Relaxed structures: R-3m Al4C3(0001) on P63/mmc Al5C3N(0001)

1 cell of Al4C3(0001) on 1 of Al5C3N(0001), with [11-20] along [11-20]; the film is strained by −0.2% and −0.2% in the plane and +0.2% along its normal. The learned potential PET-MAD placed the film on the substrate, for up to three pairs of terminations. DFT then relaxed up to 6 Å on each side of the interface, with the rest of the substrate held and the rest of the film rigid, and the same atoms of each slab alone.

The interface (22 Al, 15 C and 2 N atoms), relaxed in r2SCAN+rVV10:
39
Lattice="3.3223 0 0 -1.6611 2.8772 0 0 0 57.6" pbc="T T F"
N -1.659 2.874 6.938
Al 1.663 0.956 7.077
Al 1.663 2.873 8.968
C 1.663 0.955 9.288
Al 1.661 0.959 11.2
C 0 0 12.19
Al 0 1.918 13.181
C 0 1.918 15.097
Al 0 0 15.389
N 0 0 17.379
Al 0 1.918 17.379
Al 0 0 19.37
C 0 1.918 19.662
Al -0.001 1.919 21.576
C 3.321 0.001 22.57
Al 1.66 0.96 23.563
C 1.659 0.96 25.474
Al 3.32 0.001 25.813
Al 1.659 0.961 27.637
C 3.32 0.002 27.974
Al 3.319 0.002 29.887
C 1.658 0.962 30.879
Al -0.003 1.921 31.875
C -0.004 1.921 33.787
Al 1.657 0.962 34.126
Al -0.004 1.921 35.948
C 1.657 0.962 36.287
Al 1.657 0.962 38.2
C -0.004 1.921 39.194
Al 3.319 0.003 40.188
C 3.319 0.003 42.101
Al -0.004 1.921 42.44
Al 3.319 0.003 44.262
C -0.004 1.921 44.601
Al -0.002 1.916 46.51
C 1.658 2.877 47.492
Al 1.659 0.958 48.5
C 1.656 0.957 50.442
Al 1.656 2.875 50.682

The strained slab of R-3m Al4C3(0001) alone (12 Al and 9 C atoms), relaxed in r2SCAN+rVV10:
21
Lattice="3.3223 0 0 -1.6611 2.8772 0 0 0 36" pbc="T T F"
Al 1.657 0.963 6.524
C 3.319 0.004 6.751
Al 3.318 0.004 8.689
C 1.657 0.963 9.69
Al -0.005 1.922 10.682
C -0.006 1.923 12.595
Al 1.655 0.964 12.934
Al -0.006 1.923 14.755
C 1.655 0.964 15.094
Al 1.655 0.964 17.008
C -0.006 1.923 18.002
Al 3.317 0.005 18.995
C 3.317 0.005 20.909
Al -0.006 1.923 21.248
Al 3.317 0.005 23.069
C -0.006 1.923 23.409
Al -0.004 1.918 25.318
C 3.317 0.001 26.299
Al 1.657 0.96 27.308
C 1.654 0.958 29.249
Al 3.315 0 29.49

The interface (22 Al, 15 C and 2 N atoms), relaxed in r2SCAN+rVV10:
39
Lattice="3.3223 0 0 -1.6611 2.8772 0 0 0 57.6" pbc="T T F"
Al 1.66 2.876 6.94
C -0.001 1.917 7.183
Al 0.003 1.916 9.125
C -1.66 2.875 10.132
Al 1.661 0.958 11.116
C 1.661 0.959 13.03
Al 0 0 13.322
N 0 0 15.312
Al 1.661 0.959 15.312
Al 0 0 17.303
C 1.661 0.959 17.595
Al 1.661 0.959 19.51
C 0 0 20.502
Al 0 1.919 21.497
C 0.001 1.92 23.411
Al 0.001 0.002 23.701
N 0.001 0.002 25.692
Al 0.001 1.92 25.694
Al 0.001 0.002 27.685
C 0.001 1.92 27.974
Al 0.001 1.921 29.89
C 0.001 0.003 30.883
Al 1.662 0.962 31.878
C 1.661 0.962 33.79
Al 0 0.003 34.13
Al 1.661 0.962 35.951
C 0 0.003 36.29
Al 0 0.003 38.204
C 1.661 0.962 39.197
Al 0 1.921 40.191
C 0 1.921 42.104
Al 1.661 0.962 42.444
Al 0 1.921 44.265
C 1.661 0.962 44.604
Al 1.663 0.957 46.514
C 0 1.918 47.495
Al -1.659 2.877 48.504
C 1.66 2.875 50.445
Al -0.001 1.917 50.685
